Relaxed surfaces of CdNiSi2O6 (C2/c)

Miller indices refer to the conventional cell with roughly a = 9.7 Å, b = 8.9 Å, c = 5.2 Å, beta = 106.3°. A slab's termination, or an adsorbate's site, needn't be the most stable one. Unless it was free, the lattice is the bulk crystal's, which may come from another functional.

A (010) slab (8 Cd, 8 Ni, 48 O and 16 Si atoms), relaxed in r2SCAN+U:
80
Lattice="5.2978 0 0 -2.2523 9.3136 0 0 0 32.2332" pbc="T T F"
O 1.768 3.344 7.246
O -1.371 5.97 7.246
Cd 0.198 4.657 7.39
Si 2.267 2.679 8.611
Si 3.427 6.635 8.611
O 2.364 1.071 8.694
O -1.967 8.243 8.694
Ni 3.973 0 8.87
O 3.781 3.255 9.106
O 1.914 6.059 9.106
O 1.154 3.241 9.741
O -0.757 6.072 9.741
Ni 1.324 0 10.207
O 4.932 1.127 10.195
Si -0.349 2.751 10.204
Si 0.746 6.563 10.204
O 0.763 8.186 10.195
Cd 2.847 4.657 11.317
O -0.682 3.426 11.615
O 1.079 5.888 11.615
O 2.181 1.21 11.685
O -1.784 8.103 11.685
Cd 3.973 0 12.023
Si 1.912 1.931 13.088
O 1.909 3.545 13.125
Ni 0.198 4.657 13.054
O 3.785 5.769 13.125
Si -1.515 7.382 13.088
O 0.498 1.366 13.738
O -0.101 7.948 13.738
O 3.149 1.37 14.062
O 2.546 7.943 14.062
O -0.731 3.557 14.63
O 1.128 5.756 14.63
Si 4.561 1.944 14.702
Ni 2.847 4.657 14.685
Si 1.134 7.369 14.702
Cd 1.324 0 15.814
O 4.816 1.261 16.127
O 2.005 3.396 16.107
O 3.69 5.918 16.107
O 0.879 8.052 16.127
Cd 0.198 4.657 16.419
Ni 3.973 0 17.549
Si 2.26 2.713 17.532
Si 3.434 6.601 17.532
O 2.254 1.099 17.604
O -1.857 8.214 17.604
O 3.672 3.287 18.172
O 2.023 6.027 18.172
O 1.025 3.291 18.495
O -0.628 6.022 18.495
O 4.911 1.112 19.108
Si -0.389 2.725 19.145
Si 0.786 6.588 19.145
O 0.783 8.201 19.108
Ni 1.324 0 19.18
Cd 2.847 4.657 20.211
O -0.658 3.447 20.549
O 1.055 5.867 20.549
O 2.205 1.231 20.618
O -1.809 8.083 20.618
Cd 3.973 0 20.916
Si 1.872 1.906 22.03
O 1.889 3.529 22.039
Ni 0.198 4.657 22.027
O 3.805 5.784 22.039
Si -1.475 7.407 22.03
O 0.369 1.416 22.493
O 0.027 7.898 22.493
O 3.04 1.402 23.127
O 2.654 7.911 23.127
Ni 2.847 4.657 23.364
O -0.841 3.586 23.54
O 1.238 5.727 23.54
Si 4.554 1.978 23.623
Si 1.141 7.335 23.623
Cd 1.324 0 24.844
O -0.245 1.313 24.988
O 0.642 8.001 24.988

A (010) slab (8 Cd, 8 Ni, 48 O and 16 Si atoms), relaxed in r2SCAN+U with the first 40 atoms held:
80
Lattice="5.2978 0 0 -2.2523 9.3136 0 0 0 31.1134" pbc="T T F"
Ni 3.973 0 11.65
O 2.248 1.101 11.707
Si 2.248 2.715 11.654
Si 3.447 6.599 11.654
O -1.851 8.212 11.707
O 3.638 3.291 12.337
O 2.056 6.022 12.337
O 0.989 3.291 12.587
O -0.593 6.022 12.587
O 4.897 1.101 13.216
O 0.798 8.212 13.216
Ni 1.324 0 13.273
Si -0.401 2.715 13.269
Si 0.798 6.599 13.269
Cd 2.847 4.657 14.381
O 2.157 1.259 14.686
O -0.634 3.398 14.698
O 1.031 5.916 14.698
O -1.76 8.055 14.686
Cd 3.973 0 15.003
Si 1.924 1.942 16.114
Ni 0.198 4.657 16.111
Si -1.527 7.371 16.114
O 1.924 3.556 16.168
O 3.771 5.758 16.168
O 0.534 1.365 16.797
O -0.137 7.948 16.797
O 3.183 1.365 17.047
O 2.512 7.948 17.047
Si 4.573 1.942 17.73
O -0.725 3.556 17.676
Ni 2.847 4.657 17.733
O 1.122 5.758 17.676
Si 1.122 7.371 17.73
Cd 1.324 0 18.841
O 2.015 3.398 19.146
O 3.68 5.916 19.146
O 4.806 1.259 19.158
O 0.888 8.055 19.158
Cd 0.198 4.657 19.463
Si 1.883 2.026 7.209
Si -1.487 7.287 7.209
O 1.828 3.635 7.281
O 3.867 5.678 7.281
Ni 0.198 4.657 7.477
O 0.497 1.376 7.831
O -0.1 7.937 7.831
O 3.1 1.405 8.137
O 2.594 7.909 8.137
Si 4.532 1.887 8.777
O -0.756 3.517 8.784
Ni 2.847 4.657 8.811
O 1.152 5.797 8.784
Si 1.162 7.427 8.777
Cd 1.324 0 9.891
O 4.792 1.22 10.207
O 1.997 3.418 10.237
O 3.697 5.896 10.237
O 0.903 8.093 10.207
Cd 0.198 4.657 10.603
Ni 3.973 0 20.562
Si 2.243 2.74 20.591
Si 3.452 6.573 20.591
O 2.22 1.107 20.683
O -1.824 8.206 20.683
O 3.695 3.308 21.107
O 2 6.006 21.107
O 1.02 3.304 21.588
O -0.623 6.01 21.588
O 4.884 1.134 22.046
O 0.811 8.179 22.046
Ni 1.324 0 22.154
Si -0.447 2.742 22.162
Si 0.843 6.571 22.162
Cd 2.847 4.657 23.469
O 4.427 3.351 23.582
O 1.268 5.963 23.582
O 2.008 0.846 23.67
O -1.612 8.468 23.67
Cd 3.973 0 23.826

A (110) slab (8 Cd, 8 Ni, 48 O and 16 Si atoms), relaxed in r2SCAN+U:
80
Lattice="5.2978 0 0 -2.2523 12.8966 0 0 0 26.8308" pbc="T T F"
O 2.098 5.264 7.152
O -1.677 11.712 7.152
O 2.079 2.45 7.627
O 3.602 8.898 7.627
Ni 1.313 0.5 7.712
Ni 2.836 6.948 7.712
Si 1.974 4.005 8.101
Si -1.801 10.454 8.101
O -0.775 6.31 8.414
O 0.748 12.758 8.414
Cd 3.812 1.816 8.93
Cd 0.037 8.265 8.93
O 0.617 4.083 9.076
O 2.139 10.531 9.076
O 3.277 4.082 9.219
O -0.499 10.53 9.22
Si -0.683 5.057 9.406
Si 0.839 11.505 9.406
O 0.389 0.767 9.451
O 1.912 7.215 9.451
Si 0.724 1.176 10.968
O 2.168 1.991 11.018
O -0.506 5.45 10.956
Si 2.247 7.624 10.968
O 3.691 8.439 11.018
O 1.017 11.899 10.956
O 4.81 2.262 11.317
O 1.035 8.71 11.317
Cd 1.332 4.422 11.545
Cd 2.855 10.87 11.545
O 0.731 0.01 12.083
Si 3.381 2.256 12.15
O 2.254 6.458 12.083
Si -0.394 8.704 12.15
O 3.092 3.731 12.697
O -0.683 10.179 12.697
Ni 3.969 5.605 12.827
Ni 0.194 12.054 12.827
O 3.377 1.036 13.2
O -0.398 7.484 13.2
O 0.398 4.857 13.631
O 1.921 11.305 13.631
Ni 5.103 0.287 14.004
Ni 1.328 6.736 14.004
O 0.683 2.162 14.133
O 2.206 8.61 14.133
Si 0.394 3.637 14.681
O 3.044 5.883 14.748
Si 1.917 10.085 14.681
O -0.731 12.331 14.748
Cd 2.443 1.471 15.286
Cd -1.332 7.919 15.286
O 4.263 3.631 15.514
O 0.488 10.079 15.514
O 1.607 3.902 15.812
O 3.13 10.35 15.812
O 4.281 0.442 15.874
Si 3.051 4.717 15.863
O 0.506 6.891 15.874
Si -0.724 11.165 15.863
Si 4.458 0.836 17.425
O 3.386 5.126 17.38
Si 0.683 7.284 17.425
O -0.389 11.574 17.38
O 0.499 1.811 17.611
O 2.021 8.259 17.611
O 3.159 1.81 17.755
O -0.617 8.258 17.755
Cd -0.037 4.076 17.901
Cd 1.486 10.525 17.901
O 0.775 6.031 18.417
O 2.298 12.48 18.417
Si 1.801 1.887 18.729
Si 3.324 8.336 18.73
Ni 2.462 5.393 19.119
Ni -1.313 11.842 19.119
O 1.696 3.443 19.204
O 3.219 9.891 19.204
O 1.677 0.629 19.679
O 3.2 7.077 19.679

A (11-1) slab (12 Cd, 12 Ni, 72 O and 24 Si atoms), relaxed in r2SCAN+U:
120
Lattice="9.582 0 0 1.2453 10.3002 0 0 0 27.4482" pbc="T T F"
O 9.752 1.749 7.306
O 5.583 6.899 7.306
Cd 6.137 4.758 7.43
Cd 1.968 9.908 7.43
O 4.981 3.093 7.777
O 10.394 8.243 7.777
O 2.58 0.628 8.167
O 7.994 5.778 8.167
Ni 1.678 2.447 8.423
Ni 7.092 7.597 8.423
O 7.632 0.581 8.497
Si 8.62 1.789 8.465
O 3.464 5.731 8.497
Si 4.451 6.939 8.465
O 7.945 3.265 8.705
O 0.767 4.275 8.705
O 3.777 8.415 8.706
O 6.181 9.425 8.705
Si 8.819 4.665 8.996
Si 4.65 9.815 8.996
Si 4.671 2.925 9.325
Si 10.085 8.075 9.325
O 3.066 3.093 9.688
O 8.48 8.243 9.688
O 9.668 1.664 9.867
Ni 2.183 5.083 9.856
O 5.499 6.814 9.867
Ni 7.597 10.233 9.856
O 5.302 1.666 10.117
O 1.134 6.816 10.117
O 5.467 4.182 10.2
O 1.298 9.332 10.2
O 8.572 4.981 10.618
O 4.403 10.131 10.618
Si 9.262 0.449 10.899
Si 5.093 5.599 10.899
O 7.728 0.543 11.324
Cd 6.857 2.683 11.32
O 3.559 5.693 11.324
Cd 2.689 7.833 11.32
Cd 2.327 2.231 11.58
Cd 7.74 7.381 11.58
O 1.311 4.241 11.782
O 6.725 9.391 11.782
Si 9.322 4.521 12.022
Si 5.153 9.671 12.022
O 0.697 0.652 12.191
O 6.111 5.802 12.191
O 8.499 3.276 12.607
O 4.331 8.426 12.607
O 3.835 3.243 12.924
O 9.248 8.393 12.924
O 3.698 0.666 13.032
O 9.112 5.816 13.032
Ni 2.773 5.01 13.084
Ni 8.186 10.16 13.084
O 6.099 1.796 13.288
O 1.931 6.946 13.288
Si 4.534 1.977 13.599
Si 9.948 7.127 13.599
Si 0.447 0.594 13.849
Si 5.861 5.744 13.849
O 8.464 0.775 14.161
O 4.295 5.925 14.161
O 1.283 1.906 14.416
Ni 7.622 2.712 14.364
O 6.697 7.056 14.416
Ni 3.453 7.862 14.364
O 6.56 4.479 14.524
O 2.392 9.629 14.524
O 1.895 4.445 14.841
O 7.309 9.595 14.841
O 4.284 1.919 15.258
O 9.698 7.07 15.258
Si 1.073 3.2 15.426
Si 6.487 8.35 15.426
O 9.084 3.481 15.666
O 4.915 8.631 15.666
Cd 2.654 0.34 15.868
Cd 8.068 5.49 15.868
O 6.835 2.028 16.124
Cd 3.538 5.039 16.128
O 2.667 7.178 16.124
Cd 8.951 10.189 16.128
Si 5.301 2.122 16.549
Si 1.133 7.272 16.549
O 1.823 2.74 16.83
O 7.237 7.891 16.83
O 4.928 3.539 17.248
O 10.342 8.689 17.248
O 9.261 0.905 17.331
O 5.092 6.055 17.331
O 4.895 0.907 17.581
Ni 8.212 2.638 17.592
O 10.309 6.057 17.581
Ni 4.043 7.788 17.592
O 7.328 4.628 17.76
O 3.16 9.778 17.76
Si 5.723 4.796 18.123
Si 1.555 9.946 18.123
Si 1.576 3.057 18.452
Si 6.989 8.207 18.452
O 9.628 3.447 18.743
O 2.45 4.457 18.743
O 5.459 8.597 18.743
O 7.863 9.607 18.743
Ni 3.303 0.124 19.026
Si 5.943 0.783 18.983
O 6.931 1.99 18.951
Ni 8.716 5.274 19.026
Si 1.775 5.933 18.983
O 2.762 7.141 18.951
O 2.401 1.943 19.281
O 7.814 7.093 19.281
O 5.414 4.629 19.671
O 1.246 9.779 19.671
Cd 4.258 2.963 20.018
Cd 9.671 8.113 20.018
O 4.811 0.822 20.142
O 10.225 5.973 20.142
